Relaxed surfaces of Mn9Pt2B8 (Immm)

Miller indices refer to the conventional cell with roughly a = 3.0 Å, b = 40.4 Å, c = 3.0 Å. A slab's termination, or an adsorbate's site, needn't be the most stable one. Unless it was free, the lattice is the bulk crystal's, which may come from another functional.

A (010) slab with B8Mn8Pt2 beyond the crystal's formula (B16Mn17Pt4, net moment 17.7 μB), relaxed in r2SCAN:
37
Lattice="2.973 0 0 0 3.0766 0 0 0 51.1507" pbc="T T F"
Pt 0 0 7.243
Mn 1.486 1.538 8.732
B 0 0 9.419
B 1.486 0 10.402
Mn 0 1.538 10.974
Mn 1.486 0 12.585
B 0 1.538 13.165
B 1.486 1.538 14.177
Mn 0 0 14.771
Mn 1.486 1.538 16.371
B 0 0 16.964
B 1.486 0 17.974
Mn 0 1.538 18.558
Mn 1.486 0 20.163
B 0 1.538 20.743
B 1.486 1.538 21.744
Mn 0 0 22.385
Pt 1.486 1.538 24.005
Mn 0 0 25.575
Pt 1.486 1.538 27.145
Mn 0 0 28.766
B 1.486 1.538 29.406
B 0 1.538 30.408
Mn 1.486 0 30.987
Mn 0 1.538 32.593
B 1.486 0 33.177
B 0 0 34.187
Mn 1.486 1.538 34.779
Mn 0 0 36.379
B 1.486 1.538 36.973
B 0 1.538 37.986
Mn 1.486 0 38.565
Mn 0 1.538 40.177
B 1.486 0 40.748
B 0 0 41.732
Mn 1.486 1.538 42.418
Pt 0 0 43.908

A (010) slab with B8Mn7 beyond the crystal's formula (B32Mn34Pt6, net moment 37 μB), relaxed in r2SCAN:
72
Lattice="3.0766 0 0 0 5.9459 0 0 0 51.1507" pbc="T T F"
Pt 0 0 7.282
Mn 1.538 1.561 8.708
Mn 1.538 4.385 8.708
B 0 0 9.41
B 0 2.973 9.444
B 0 1.489 10.397
B 0 4.457 10.397
Mn 1.538 0 10.962
Mn 1.538 2.973 10.997
Mn 0 1.488 12.592
Mn 0 4.458 12.592
B 1.538 0 13.169
B 1.538 2.973 13.177
B 1.538 1.485 14.184
B 1.538 4.461 14.184
Mn 0 0 14.776
Mn 0 2.973 14.779
Mn 1.538 1.486 16.376
Mn 1.538 4.46 16.376
B 0 0 16.968
B 0 2.973 16.969
B 0 1.486 17.979
B 0 4.46 17.979
Mn 1.538 0 18.562
Mn 1.538 2.973 18.562
Mn 0 1.487 20.167
Mn 0 4.459 20.167
B 1.538 0 20.747
B 1.538 2.973 20.747
B 1.538 1.486 21.748
B 1.538 4.46 21.748
Mn 0 0 22.389
Mn 0 2.973 22.388
Pt 1.538 1.487 24.007
Pt 1.538 4.459 24.007
Mn 0 0 25.575
Mn 0 2.973 25.576
Pt 1.538 1.486 27.144
Pt 1.538 4.46 27.144
Mn 0 0 28.762
Mn 0 2.973 28.762
B 1.538 1.487 29.403
B 1.538 4.459 29.403
B 1.538 0 30.404
B 1.538 2.973 30.404
Mn 0 1.486 30.984
Mn 0 4.46 30.984
Mn 1.538 0 32.589
Mn 1.538 2.973 32.588
B 0 1.487 33.172
B 0 4.459 33.172
B 0 0 34.181
B 0 2.973 34.183
Mn 1.538 1.487 34.775
Mn 1.538 4.459 34.775
Mn 0 0 36.372
Mn 0 2.973 36.375
B 1.538 1.488 36.967
B 1.538 4.458 36.967
B 1.538 0 37.974
B 1.538 2.973 37.982
Mn 0 1.485 38.559
Mn 0 4.461 38.559
Mn 1.538 0 40.153
Mn 1.538 2.973 40.189
B 0 1.484 40.753
B 0 4.462 40.753
B 0 0 41.706
B 0 2.973 41.74
Mn 1.538 1.412 42.442
Mn 1.538 4.534 42.442
Pt 0 2.973 43.869

A (010) slab with B8Mn8 beyond the crystal's formula (B16Mn17Pt2, net moment 18.5 μB), relaxed in r2SCAN:
35
Lattice="2.973 0 0 0 3.0766 0 0 0 47.914" pbc="T T F"
Mn 0 0 7.104
B 1.486 1.538 7.759
B 0 1.538 8.756
Mn 1.486 0 9.361
Mn 0 1.538 10.97
B 1.486 0 11.554
B 0 0 12.563
Mn 1.486 1.538 13.157
Mn 0 0 14.755
B 1.486 1.538 15.348
B 0 1.538 16.359
Mn 1.486 0 16.942
Mn 0 1.538 18.547
B 1.486 0 19.127
B 0 0 20.128
Mn 1.486 1.538 20.768
Pt 0 0 22.388
Mn 1.486 1.538 23.957
Pt 0 0 25.526
Mn 1.486 1.538 27.146
B 0 0 27.786
B 1.486 0 28.787
Mn 0 1.538 29.367
Mn 1.486 0 30.972
B 0 1.538 31.555
B 1.486 1.538 32.566
Mn 0 0 33.159
Mn 1.486 1.538 34.757
B 0 0 35.351
B 1.486 0 36.36
Mn 0 1.538 36.944
Mn 1.486 0 38.553
B 0 1.538 39.158
B 1.486 1.538 40.155
Mn 0 0 40.81
